Relaxed structures: Ba2La2O2S3

In Ba2La2O2S3, a fraction x of the S atoms was replaced by Se. Every composition used one cell of 9 atoms with 3 of these sites, and the atoms and the lattice relaxed.

Ba2La2O2S3 (C2/m), relaxed in PBEsol (our DFT code):
{"group": "C2/m", "cell": {"a": 13.662, "b": 4.173, "c": 9.679, "beta": 124.98}, "sites": [["Ba", "4i", 0.095, 0, 0.3882], ["La", "4i", 0.1839, 0.5, 0.1194], ["O", "4i", 0.1872, 0.5, 0.3425], ["S", "2a", 0, 0, 0], ["S", "4i", 0.1379, 0.5, 0.7632]]}

Ba2La2O2S3 (C2/m), relaxed in TM (VASP):
{"group": "C2/m", "cell": {"a": 13.757, "b": 4.196, "c": 9.573, "beta": 124.29}, "sites": [["Ba", "4i", 0.0951, 0, 0.3951], ["La", "4i", 0.1818, 0.5, 0.1175], ["O", "4i", 0.1845, 0.5, 0.3425], ["S", "2a", 0, 0, 0], ["S", "4i", 0.1386, 0.5, 0.756]]}

Ba2La2O2S3 (C2/m), relaxed in HSE06 (our DFT code):
{"group": "C2/m", "cell": {"a": 13.807, "b": 4.224, "c": 10.043, "beta": 125.81}, "sites": [["Ba", "4i", 0.095, 0, 0.3784], ["La", "4i", 0.1877, 0.5, 0.1248], ["O", "4i", 0.1928, 0.5, 0.3419], ["S", "2a", 0, 0, 0], ["S", "4i", 0.1366, 0.5, 0.7724]]}

Ba2La2O2SeS2 (C2/m), relaxed in PBEsol (our DFT code):
{"group": "C2/m", "cell": {"a": 13.691, "b": 4.214, "c": 9.788, "beta": 124.38}, "sites": [["Ba", "4i", 0.0965, 0, 0.3878], ["La", "4i", 0.1918, 0.5, 0.1272], ["O", "4i", 0.191, 0.5, 0.3447], ["S", "4i", 0.1351, 0.5, 0.7644], ["Se", "2a", 0, 0, 0]]}

Ba2La2O2SeS2 (C2/m), relaxed in LDA (VASP):
{"group": "C2/m", "cell": {"a": 13.564, "b": 4.169, "c": 9.55, "beta": 123.79}, "sites": [["Ba", "4i", 0.0968, 0, 0.3944], ["La", "4i", 0.1901, 0.5, 0.1251], ["O", "4i", 0.1881, 0.5, 0.3456], ["S", "4i", 0.1353, 0.5, 0.758], ["Se", "2a", 0, 0, 0]]}

Ba2La2O2SeS2 (C2/m), relaxed in TM (VASP):
{"group": "C2/m", "cell": {"a": 13.783, "b": 4.235, "c": 9.639, "beta": 123.5}, "sites": [["Ba", "4i", 0.0966, 0, 0.3962], ["La", "4i", 0.1892, 0.5, 0.125], ["O", "4i", 0.1874, 0.5, 0.3449], ["S", "4i", 0.1362, 0.5, 0.7553], ["Se", "2a", 0, 0, 0]]}

Ba2La2O2SeS2 (C2/m), relaxed in HSE06 (our DFT code):
{"group": "C2/m", "cell": {"a": 13.859, "b": 4.266, "c": 10.198, "beta": 125.52}, "sites": [["Ba", "4i", 0.0967, 0, 0.3771], ["La", "4i", 0.1959, 0.5, 0.1326], ["O", "4i", 0.1978, 0.5, 0.3442], ["S", "4i", 0.1337, 0.5, 0.7746], ["Se", "2a", 0, 0, 0]]}

Ba2La2O2Se2S (C2/m), relaxed in PBEsol (our DFT code):
{"group": "C2/m", "cell": {"a": 13.965, "b": 4.233, "c": 9.622, "beta": 124.41}, "sites": [["Ba", "4i", 0.1, 0, 0.3971], ["La", "4i", 0.1768, 0.5, 0.1161], ["O", "4i", 0.1839, 0.5, 0.342], ["S", "2a", 0, 0, 0], ["Se", "4i", 0.1364, 0.5, 0.7497]]}

Ba2La2O2Se2S (C2/m), relaxed in HSE06 (our DFT code):
{"group": "C2/m", "cell": {"a": 14.124, "b": 4.284, "c": 9.815, "beta": 124.57}, "sites": [["Ba", "4i", 0.1004, 0, 0.3944], ["La", "4i", 0.1781, 0.5, 0.1198], ["O", "4i", 0.1855, 0.5, 0.3415], ["S", "2a", 0, 0, 0], ["Se", "4i", 0.1368, 0.5, 0.7536]]}

Ba2La2O2Se3 (C2/m), relaxed in PBEsol (our DFT code):
{"group": "C2/m", "cell": {"a": 13.992, "b": 4.277, "c": 9.677, "beta": 123.6}, "sites": [["Ba", "4i", 0.1015, 0, 0.3984], ["La", "4i", 0.184, 0.5, 0.1235], ["O", "4i", 0.1868, 0.5, 0.3446], ["Se", "2a", 0, 0, 0], ["Se", "4i", 0.1341, 0.5, 0.7494]]}

Ba2La2O2Se3 (C2/m), relaxed in LDA (VASP):
{"group": "C2/m", "cell": {"a": 13.854, "b": 4.234, "c": 9.546, "beta": 123.4}, "sites": [["Ba", "4i", 0.1016, 0, 0.4006], ["La", "4i", 0.1836, 0.5, 0.1223], ["O", "4i", 0.1859, 0.5, 0.3453], ["Se", "2a", 0, 0, 0], ["Se", "4i", 0.1335, 0.5, 0.7473]]}

Ba2La2O2Se3 (C2/m), relaxed in TM (VASP):
{"group": "C2/m", "cell": {"a": 14.066, "b": 4.306, "c": 9.662, "beta": 123.18}, "sites": [["Ba", "4i", 0.1013, 0, 0.4011], ["La", "4i", 0.183, 0.5, 0.1225], ["O", "4i", 0.1856, 0.5, 0.3444], ["Se", "2a", 0, 0, 0], ["Se", "4i", 0.1344, 0.5, 0.7465]]}

Ba2La2O2Se3 (C2/m), relaxed in HSE06 (our DFT code):
{"group": "C2/m", "cell": {"a": 14.168, "b": 4.331, "c": 9.889, "beta": 123.93}, "sites": [["Ba", "4i", 0.102, 0, 0.395], ["La", "4i", 0.1852, 0.5, 0.1271], ["O", "4i", 0.1888, 0.5, 0.344], ["Se", "2a", 0, 0, 0], ["Se", "4i", 0.1346, 0.5, 0.7534]]}
